Relaxed structures from a DFT study of the reaction S-H* + Hf(NMe2)4 → S-Hf(NMe2)3* + HNMe2 (first ligand exchange) on zinc-blende ZnS(110), with one H2S for each top Zn, a third of them split into SH and H

They can include metastable forms and reference structures, such as a clean host or a free molecule. Learned potentials proposed many of the starting structures, and made any amorphous part.

A slab (C6H29HfN3S36Zn30), relaxed in r2SCAN+rVV10 with the first 24 atoms held:
105
Lattice="11.3905 0 0 0 10.7391 0 0 0 30" pbc="T T F"
S 1.895 3.932 6.009
S 5.694 3.935 6.002
S 9.492 3.94 6
S 1.895 9.301 6.009
S 5.688 9.309 6
S 9.487 9.304 6.002
Zn 0.001 4.998 6.58
Zn 3.793 4.993 6.576
Zn 7.592 4.996 6.572
Zn 3.789 10.368 6.58
Zn 7.589 10.366 6.572
Zn 11.387 10.363 6.576
Zn 5.69 2.686 7.943
Zn 9.492 2.686 7.937
Zn 5.688 8.055 7.937
Zn 9.491 8.056 7.943
Zn 1.89 2.691 7.958
Zn 1.901 8.06 7.958
S 3.791 1.343 8.074
S 7.591 1.341 8.067
S 11.386 1.336 8.069
S -0.001 6.712 8.073
S 3.794 6.706 8.069
S 7.59 6.71 8.067
S 1.896 3.998 9.924
S 5.7 4.016 9.904
S 9.484 3.995 9.923
S 1.883 9.387 9.905
S 5.7 9.362 9.922
S 9.489 9.355 9.932
Zn 11.379 5.348 9.977
Zn 3.784 5.352 9.981
Zn 7.612 5.367 9.975
Zn 3.807 10.709 9.971
Zn 7.604 10.722 9.979
Zn 11.357 10.734 9.976
Zn 5.691 2.6 11.728
Zn 1.866 7.97 11.729
S 11.368 1.378 11.828
S 7.596 6.733 11.844
S 3.788 1.312 11.853
S 7.615 1.335 11.87
Zn 1.902 2.722 11.878
Zn 9.48 2.769 11.913
S 3.792 6.7 11.871
S 11.375 6.656 11.873
Zn 5.685 8.095 11.883
Zn 9.525 8.087 11.904
S 5.666 4.134 13.562
S 1.939 9.505 13.552
Zn 7.649 10.558 13.632
Zn 11.273 10.694 13.611
Zn 0.053 5.204 13.745
Zn 3.556 5.343 13.739
Zn 7.737 5.36 13.674
Zn 4.003 0.064 13.804
S 5.735 9.308 13.837
S 1.881 3.832 13.861
S 9.488 3.958 13.898
S 9.527 9.285 13.874
H 5.555 3.313 14.627
H 1.708 8.657 14.583
H 6.875 7.828 14.996
H 8.217 2.338 15.134
H 3.828 7.719 15.385
S 0.402 6.766 15.506
S 7.465 6.76 15.647
S 7.716 1.199 15.703
S 0.198 1.26 15.68
H 1.579 1.326 15.682
S 3.889 1.391 15.666
H 6.406 1.575 15.652
S 3.762 6.435 15.784
H 10.53 6.941 15.937
H 6.23 6.291 15.981
H 0.182 0.156 16.453
H 4.273 0.412 16.509
H 10.853 4.284 17.157
H 9.495 5.312 17.622
H 4.584 3.502 17.651
Hf 1.753 6.123 17.669
H 2.179 9.729 17.802
H 0.693 8.764 17.92
C 10.412 4.829 17.998
H 4.737 5.225 18.034
H 2.455 2.37 18.079
N 2.78 4.452 18.224
C 4.222 4.304 18.312
C 1.644 8.986 18.416
H 1.053 3.309 18.625
N 11.338 5.798 18.551
N 2.426 7.777 18.592
C 2.138 3.232 18.684
H 4.311 8.726 18.661
H 10.104 4.088 18.751
C 3.69 8.03 19.244
H 4.524 4.046 19.338
H 9.835 7.088 19.302
H 4.25 7.102 19.369
H 1.41 9.461 19.38
C 10.732 6.541 19.634
H 2.404 3.017 19.73
H 0.049 7.26 20.049
H 3.545 8.472 20.24
H 10.417 5.873 20.449

A slab (C6H29HfN3S36Zn30), relaxed in r2SCAN+rVV10 with the first 24 atoms held:
105
Lattice="11.3905 0 0 0 10.7391 0 0 0 30" pbc="T T F"
S 1.895 3.932 6.009
S 5.694 3.935 6.002
S 9.492 3.94 6
S 1.895 9.301 6.009
S 5.688 9.309 6
S 9.487 9.304 6.002
Zn 0.001 4.998 6.58
Zn 3.793 4.993 6.576
Zn 7.592 4.996 6.572
Zn 3.789 10.368 6.58
Zn 7.589 10.366 6.572
Zn 11.387 10.363 6.576
Zn 5.69 2.686 7.943
Zn 9.492 2.686 7.937
Zn 5.688 8.055 7.937
Zn 9.491 8.056 7.943
Zn 1.89 2.691 7.958
Zn 1.901 8.06 7.958
S 3.791 1.343 8.074
S 7.591 1.341 8.067
S 11.386 1.336 8.069
S -0.001 6.712 8.073
S 3.794 6.706 8.069
S 7.59 6.71 8.067
S 1.896 3.998 9.928
S 5.708 4.01 9.903
S 9.488 3.989 9.923
S 1.879 9.387 9.903
S 5.692 9.372 9.917
S 9.489 9.365 9.923
Zn 11.361 0.007 9.994
Zn 3.793 5.345 9.979
Zn 11.382 5.344 9.974
Zn 7.614 5.367 9.976
Zn 3.797 10.715 9.969
Zn 7.595 10.721 9.976
Zn 5.692 2.608 11.739
Zn 1.893 7.956 11.711
S 3.773 1.341 11.835
S 3.818 6.712 11.847
S 7.59 6.742 11.841
S 7.604 1.316 11.876
S 11.385 1.333 11.883
Zn 1.876 2.737 11.897
Zn 9.487 2.711 11.88
S 11.375 6.667 11.874
Zn 5.692 8.123 11.887
Zn 9.52 8.093 11.879
S 5.611 4.158 13.557
S 1.946 9.449 13.555
Zn 3.929 0.022 13.723
Zn 11.364 5.163 13.669
Zn 7.683 5.342 13.654
Zn 7.683 10.574 13.675
S 1.881 3.937 13.843
S 9.43 3.928 13.841
Zn 3.548 5.482 13.808
S 5.737 9.361 13.839
Zn 11.293 10.726 13.787
S 9.546 9.254 13.86
H 5.501 3.344 14.627
H 2.091 8.61 14.607
H 0.551 2.37 15.021
H 6.889 7.802 15.019
H 8.556 2.292 15.114
H 10.833 7.665 15.155
H 4.27 7.753 15.221
S 3.848 1.357 15.633
H 6.678 1.816 15.587
S 7.891 1.238 15.708
S 0.146 1.258 15.68
S 11.283 6.508 15.723
S 3.622 6.69 15.747
S 7.413 6.706 15.662
H 1.221 6.844 15.7
H 6.156 6.278 15.963
H 4.714 0.605 16.336
H 1.016 8.836 17.093
H 2.618 9.555 17.326
Hf 2.029 1.375 17.658
H 10.907 4.248 17.653
C 1.666 9.323 17.833
H 10.591 2.532 17.917
H 4.689 2.948 17.898
H 1.744 5.157 18.244
H 10.446 9.874 18.217
N 1.2 3.116 18.264
C 11.162 3.385 18.284
H 5.781 1.649 18.394
N 1.056 10.522 18.374
H 1.906 8.584 18.61
C 4.862 2.193 18.67
N 3.73 1.299 18.806
H 3.002 4.057 18.821
C 1.929 4.24 18.822
C 11.149 10.285 18.957
H 10.732 0.477 19.342
H 10.825 3.612 19.306
H 4.885 10.421 19.545
H 5.074 2.718 19.612
C 4.015 0.3 19.819
H 11.208 9.57 19.788
H 1.622 4.438 19.859
H 3.158 10.383 19.966
H 4.25 0.771 20.785
